Relaxed structures: FrAgF5

Films of FrAgF5 with (100) faces were cut to different thicknesses. Each has the bulk's composition, and bare surfaces. Indices refer to the conventional cell of the ordered crystal (C2/m). The in-plane lattice was held at the bulk's, and all atoms relaxed.

FrAgF5 (C2/m), relaxed in PBEsol:
{"group": "C2/m", "cell": {"a": 11.248, "b": 4.212, "c": 6.953, "beta": 127.79}, "sites": [["Ag", "2d", 0, 0.5, 0.5], ["F", "2c", 0, 0, 0.5], ["F", "4i", 0.1482, 0.5, 0.4484], ["F", "4i", 0.1504, 0.5, 0.845], ["Fr", "2a", 0, 0, 0]]}

The (100) surface of FrAgF5 (C2/m), 4.4 Å film, relaxed in r2SCAN:
7
Lattice="4.2126 0 0 0 7.0321 0 0 0 15.6744" pbc="T T F"
F 0 1.431 6.536
F 0 5.66 6.534
Ag 0 0.031 7.837
F 2.106 0.031 7.837
Fr 2.106 3.547 7.837
F 0 1.434 9.141
F 0 5.663 9.139

The (100) surface of FrAgF5 (C2/m), 4.4 Å film, relaxed in PBEsol:
7
Lattice="4.2119 0 0 0 6.9539 0 0 0 15.6744" pbc="T T F"
F 0 1.438 6.541
F 0 5.585 6.533
Ag 0 0.031 7.837
F 2.106 0.031 7.837
Fr 2.106 3.508 7.837
F 0 1.43 9.142
F 0 5.577 9.133

The (100) surface of FrAgF5 (C2/m), 8.9 Å film, relaxed in r2SCAN:
14
Lattice="4.2126 0 0 0 7.0321 0 0 0 20.1205" pbc="T T F"
F 0 1.449 6.527
F 0 5.68 6.529
Ag 0 0.049 7.823
F 2.106 0.049 7.843
Fr 2.106 3.565 7.968
F 0 1.417 9.162
F 0 5.714 9.164
F 2.106 2.192 10.958
F 2.106 4.927 10.957
Fr 0 0.044 12.153
F 0 3.56 12.277
Ag 2.106 3.56 12.298
F 2.106 2.16 13.593
F 2.106 4.961 13.591

The (100) surface of FrAgF5 (C2/m), 8.9 Å film, relaxed in PBEsol:
14
Lattice="4.2119 0 0 0 6.9539 0 0 0 20.1205" pbc="T T F"
F 0 1.441 6.509
F 0 5.589 6.502
Ag 0 0.034 7.797
F 2.106 0.034 7.816
Fr 2.106 3.511 7.963
F 0 1.4 9.139
F 0 5.615 9.132
F 2.106 2.169 10.981
F 2.106 4.908 10.989
Fr 0 0.058 12.157
F 0 3.535 12.305
Ag 2.106 3.535 12.324
F 2.106 2.128 13.611
F 2.106 4.934 13.619

The (100) surface of FrAgF5 (C2/m), 13.3 Å film, relaxed in r2SCAN:
21
Lattice="4.2126 0 0 0 7.0321 0 0 0 24.5666" pbc="T T F"
F 0 1.447 6.568
F 0 5.679 6.563
Ag 0 0.045 7.862
F 2.106 0.044 7.879
Fr 2.106 3.561 7.981
F 0 1.41 9.201
F 0 5.706 9.196
F 2.106 2.211 10.949
F 2.106 4.95 10.954
Fr 0 0.062 12.283
F 0 3.578 12.283
Ag 2.106 3.578 12.283
F 2.106 2.207 13.613
F 2.106 4.946 13.617
F 0 1.45 15.371
F 0 5.746 15.366
Fr 2.106 3.595 16.585
Ag 0 0.08 16.705
F 2.106 0.08 16.687
F 0 1.477 18.003
F 0 5.709 17.998

The (100) surface of FrAgF5 (C2/m), 13.3 Å film, relaxed in PBEsol:
21
Lattice="4.2119 0 0 0 6.9539 0 0 0 24.5666" pbc="T T F"
F 0 1.44 6.514
F 0 5.589 6.503
Ag 0 0.033 7.801
F 2.106 0.033 7.817
Fr 2.106 3.51 7.949
F 0 1.397 9.142
F 0 5.612 9.131
F 2.106 2.173 10.947
F 2.106 4.917 10.961
Fr 0 0.061 12.283
F 0 3.538 12.283
Ag 2.106 3.538 12.283
F 2.106 2.16 13.606
F 2.106 4.904 13.62
F 0 1.464 15.435
F 0 5.68 15.425
Fr 2.106 3.566 16.617
F 2.106 0.09 16.749
Ag 0 0.09 16.765
F 0 1.488 18.063
F 0 5.637 18.053
